Relaxed surfaces of YPd5Sb (P4/mmm)

Miller indices refer to the conventional cell with roughly a = 4.1 Å, c = 7.4 Å. A slab's termination, or an adsorbate's site, needn't be the most stable one. Unless it was free, the lattice is the bulk crystal's, which may come from another functional.

A (001) slab (20 Pd, 4 Sb and 4 Y atoms), relaxed in RPBE:
28
Lattice="5.9804 0 0 0 5.9804 0 0 0 30.1785" pbc="T T F"
Sb 2.99 0 7.968
Pd 1.396 1.595 9.302
Pd 4.585 1.595 9.302
Pd 1.396 4.386 9.302
Pd 4.585 4.386 9.302
Y 0 0 11.299
Pd 2.99 0 11.306
Y 2.99 2.99 11.299
Pd 0 2.99 11.419
Pd 1.511 1.479 13.439
Pd 4.469 1.479 13.439
Pd 1.511 4.502 13.439
Pd 4.469 4.502 13.439
Sb 0 2.99 15.047
Sb 2.99 0 15.131
Pd 1.479 1.511 16.74
Pd 4.502 1.511 16.74
Pd 1.479 4.469 16.74
Pd 4.502 4.469 16.74
Pd 2.99 0 18.76
Y 0 0 18.879
Pd 0 2.99 18.872
Y 2.99 2.99 18.879
Pd 1.595 1.396 20.877
Pd 4.386 1.396 20.877
Pd 1.595 4.585 20.877
Pd 4.386 4.585 20.877
Sb 0 2.99 22.211

A (001) slab with H added as an adsorbate (1 H, 40 Pd, 8 Sb and 8 Y atoms), relaxed in RPBE with the first 30 atoms held:
57
Lattice="5.9804 5.9804 0 -5.9804 5.9804 0 0 0 30.1785" pbc="T T F"
Sb -2.99 5.98 6.718
Sb 2.99 5.98 6.718
Pd -1.396 1.595 8.052
Pd 1.396 1.595 8.052
Pd -1.396 4.386 8.052
Pd 1.396 4.386 8.052
Pd -1.396 7.575 8.052
Pd 1.396 7.575 8.052
Pd -1.396 10.366 8.052
Pd 1.396 10.366 8.052
Y 0 0 10.049
Y -2.99 2.99 10.049
Y 2.99 2.99 10.049
Y 0 5.98 10.049
Pd -2.99 5.98 10.056
Pd 2.99 5.98 10.056
Pd 0 2.99 10.169
Pd 0 8.971 10.169
Pd -4.469 4.502 12.189
Pd -1.511 4.502 12.189
Pd 1.511 4.502 12.189
Pd 4.469 4.502 12.189
Pd -4.469 7.459 12.189
Pd -1.511 7.459 12.189
Pd 1.511 7.459 12.189
Pd 4.469 7.459 12.189
Sb 0 2.99 13.797
Sb 0 8.971 13.797
Sb -2.99 5.98 13.881
Sb 2.99 5.98 13.881
Pd -1.478 1.512 15.486
Pd 1.481 1.51 15.504
Pd -1.48 4.471 15.504
Pd 1.478 4.468 15.486
Pd -1.48 7.49 15.504
Pd 1.478 7.493 15.486
Pd -1.478 10.449 15.486
Pd 1.481 10.451 15.504
Pd -2.99 5.98 17.503
Pd 2.99 5.98 17.515
Pd 0 2.99 17.616
Y 2.99 3.014 17.618
Y 0.024 5.98 17.618
Y 5.957 5.98 17.618
Y 2.99 8.947 17.618
Pd 0 8.971 17.616
Pd -4.398 4.573 19.621
Pd -1.583 4.573 19.621
Pd 1.587 4.577 19.629
Pd 4.394 4.577 19.629
Pd -4.398 7.388 19.621
Pd -1.583 7.388 19.621
Pd 1.587 7.384 19.629
Pd 4.394 7.384 19.629
H -2.99 5.98 19.689
Sb 0 2.99 20.99
Sb 0 8.971 20.989

A (001) slab with H added as an adsorbate (1 H, 40 Pd, 8 Sb and 8 Y atoms), relaxed in RPBE with the first 30 atoms held:
57
Lattice="5.9804 5.9804 0 -5.9804 5.9804 0 0 0 30.1785" pbc="T T F"
Sb -2.99 5.98 6.718
Sb 2.99 5.98 6.718
Pd -1.396 1.595 8.052
Pd 1.396 1.595 8.052
Pd -1.396 4.386 8.052
Pd 1.396 4.386 8.052
Pd -1.396 7.575 8.052
Pd 1.396 7.575 8.052
Pd -1.396 10.366 8.052
Pd 1.396 10.366 8.052
Y 0 0 10.049
Y -2.99 2.99 10.049
Y 2.99 2.99 10.049
Y 0 5.98 10.049
Pd -2.99 5.98 10.056
Pd 2.99 5.98 10.056
Pd 0 2.99 10.169
Pd 0 8.971 10.169
Pd -4.469 4.502 12.189
Pd -1.511 4.502 12.189
Pd 1.511 4.502 12.189
Pd 4.469 4.502 12.189
Pd -4.469 7.459 12.189
Pd -1.511 7.459 12.189
Pd 1.511 7.459 12.189
Pd 4.469 7.459 12.189
Sb 0 2.99 13.797
Sb 0 8.971 13.797
Sb -2.99 5.98 13.881
Sb 2.99 5.98 13.881
Pd -1.481 1.516 15.488
Pd 1.482 1.515 15.49
Pd -1.476 4.478 15.499
Pd 1.475 4.477 15.497
Pd -1.476 7.483 15.499
Pd 1.475 7.484 15.497
Pd -1.481 10.445 15.488
Pd 1.482 10.446 15.49
Pd -3.013 5.98 17.526
Pd 3.005 5.98 17.525
Y -2.982 2.984 17.609
Pd 0.003 3.006 17.609
Y 5.978 5.98 17.602
Y -2.982 8.977 17.609
Pd 0.003 8.955 17.609
Y 0.004 5.98 17.657
Pd -1.654 4.584 19.62
Pd 1.638 4.562 19.631
Pd 4.435 4.561 19.639
Pd -1.654 7.377 19.62
Pd 1.638 7.398 19.631
Pd 4.435 7.4 19.639
Pd -4.46 4.534 19.696
Pd -4.46 7.427 19.696
H -5.442 5.98 19.955
Sb -0.037 3.103 21.014
Sb -0.037 8.857 21.014

A (001) slab with H added as an adsorbate (1 H, 40 Pd, 8 Sb and 8 Y atoms), relaxed in RPBE with the first 30 atoms held:
57
Lattice="5.9804 5.9804 0 -5.9804 5.9804 0 0 0 30.1785" pbc="T T F"
Sb -2.99 5.98 6.718
Sb 2.99 5.98 6.718
Pd -1.396 1.595 8.052
Pd 1.396 1.595 8.052
Pd -1.396 4.386 8.052
Pd 1.396 4.386 8.052
Pd -1.396 7.575 8.052
Pd 1.396 7.575 8.052
Pd -1.396 10.366 8.052
Pd 1.396 10.366 8.052
Y 0 0 10.049
Y -2.99 2.99 10.049
Y 2.99 2.99 10.049
Y 0 5.98 10.049
Pd -2.99 5.98 10.056
Pd 2.99 5.98 10.056
Pd 0 2.99 10.169
Pd 0 8.971 10.169
Pd -4.469 4.502 12.189
Pd -1.511 4.502 12.189
Pd 1.511 4.502 12.189
Pd 4.469 4.502 12.189
Pd -4.469 7.459 12.189
Pd -1.511 7.459 12.189
Pd 1.511 7.459 12.189
Pd 4.469 7.459 12.189
Sb 0 2.99 13.797
Sb 0 8.971 13.797
Sb -2.99 5.98 13.881
Sb 2.99 5.98 13.881
Pd -1.492 1.52 15.512
Pd 1.461 1.497 15.489
Pd -1.492 4.46 15.512
Pd 1.461 4.484 15.489
Pd -1.461 7.477 15.489
Pd 1.492 7.501 15.512
Pd 1.492 10.44 15.512
Pd -1.461 10.464 15.489
Pd -2.99 6.002 17.537
Pd 2.99 5.959 17.537
Y 0 0 17.641
Pd -0.023 2.99 17.624
Y 2.99 2.99 17.556
Y 0 5.98 17.641
Pd 0.023 8.971 17.624
Y -2.99 2.99 17.703
Pd 1.598 4.476 19.683
Pd 4.382 4.476 19.683
Pd -4.395 4.681 19.661
Pd -1.585 4.681 19.661
Pd 1.585 7.28 19.661
Pd 4.395 7.28 19.661
Pd -4.382 7.485 19.683
Pd -1.598 7.485 19.683
H 2.99 2.99 19.914
Sb -0.13 2.99 21.008
Sb 0.13 8.971 21.008

A (001) slab with S added as an adsorbate (40 Pd, 1 S, 8 Sb and 8 Y atoms), relaxed in RPBE with the first 30 atoms held:
57
Lattice="5.9804 5.9804 0 -5.9804 5.9804 0 0 0 30.1785" pbc="T T F"
Sb -2.99 5.98 6.718
Sb 2.99 5.98 6.718
Pd -1.396 1.595 8.052
Pd 1.396 1.595 8.052
Pd -1.396 4.386 8.052
Pd 1.396 4.386 8.052
Pd -1.396 7.575 8.052
Pd 1.396 7.575 8.052
Pd -1.396 10.366 8.052
Pd 1.396 10.366 8.052
Y 0 0 10.049
Y -2.99 2.99 10.049
Y 2.99 2.99 10.049
Y 0 5.98 10.049
Pd -2.99 5.98 10.056
Pd 2.99 5.98 10.056
Pd 0 2.99 10.169
Pd 0 8.971 10.169
Pd -4.469 4.502 12.189
Pd -1.511 4.502 12.189
Pd 1.511 4.502 12.189
Pd 4.469 4.502 12.189
Pd -4.469 7.459 12.189
Pd -1.511 7.459 12.189
Pd 1.511 7.459 12.189
Pd 4.469 7.459 12.189
Sb 0 2.99 13.797
Sb 0 8.971 13.797
Sb -2.99 5.98 13.881
Sb 2.99 5.98 13.881
Pd -1.48 1.51 15.494
Pd 1.477 1.513 15.507
Pd -1.477 4.467 15.507
Pd 1.48 4.471 15.494
Pd -1.477 7.494 15.507
Pd 1.48 7.49 15.494
Pd 1.477 10.448 15.507
Pd -1.48 10.451 15.494
Pd -2.99 5.98 17.462
Pd 2.99 5.98 17.529
Pd 0 2.99 17.638
Y 2.99 3.017 17.608
Y 0.027 5.98 17.608
Y 5.953 5.98 17.608
Y 2.99 8.943 17.608
Pd 0 8.971 17.638
Pd 1.572 4.562 19.635
Pd 4.408 4.562 19.635
Pd 1.572 7.398 19.635
Pd 4.408 7.398 19.635
Pd -4.422 4.548 19.654
Pd -1.558 4.548 19.654
Pd -4.422 7.413 19.654
Pd -1.558 7.413 19.654
S -2.99 5.98 20.913
Sb 0 2.99 21.069
Sb 0 8.971 21.069

A (001) slab (40 Pd, 8 Sb and 8 Y atoms), relaxed in RPBE with the first 30 atoms held:
56
Lattice="5.9804 5.9804 0 -5.9804 5.9804 0 0 0 30.1785" pbc="T T F"
Sb -2.99 5.98 6.718
Sb 2.99 5.98 6.718
Pd -1.396 1.595 8.052
Pd 1.396 1.595 8.052
Pd -1.396 4.386 8.052
Pd 1.396 4.386 8.052
Pd -1.396 7.575 8.052
Pd 1.396 7.575 8.052
Pd -1.396 10.366 8.052
Pd 1.396 10.366 8.052
Y 0 0 10.049
Y -2.99 2.99 10.049
Y 2.99 2.99 10.049
Y 0 5.98 10.049
Pd -2.99 5.98 10.056
Pd 2.99 5.98 10.056
Pd 0 2.99 10.169
Pd 0 8.971 10.169
Pd -4.469 4.502 12.189
Pd -1.511 4.502 12.189
Pd 1.511 4.502 12.189
Pd 4.469 4.502 12.189
Pd -4.469 7.459 12.189
Pd -1.511 7.459 12.189
Pd 1.511 7.459 12.189
Pd 4.469 7.459 12.189
Sb 0 2.99 13.797
Sb 0 8.971 13.797
Sb -2.99 5.98 13.881
Sb 2.99 5.98 13.881
Pd -1.479 1.512 15.491
Pd 1.479 1.512 15.491
Pd -1.479 4.469 15.491
Pd 1.479 4.469 15.491
Pd -1.479 7.492 15.491
Pd 1.479 7.492 15.491
Pd -1.479 10.449 15.491
Pd 1.479 10.449 15.491
Pd -2.99 5.98 17.509
Pd 2.99 5.98 17.508
Y 0 0 17.626
Y -2.99 2.99 17.626
Pd 0 2.99 17.624
Y 2.99 2.99 17.626
Y 0 5.98 17.626
Pd 0 8.971 17.624
Pd -4.382 4.589 19.624
Pd -1.599 4.589 19.624
Pd 1.599 4.589 19.624
Pd 4.382 4.589 19.624
Pd -4.382 7.372 19.624
Pd -1.599 7.372 19.624
Pd 1.599 7.372 19.624
Pd 4.382 7.372 19.624
Sb 0 2.99 20.937
Sb 0 8.971 20.937
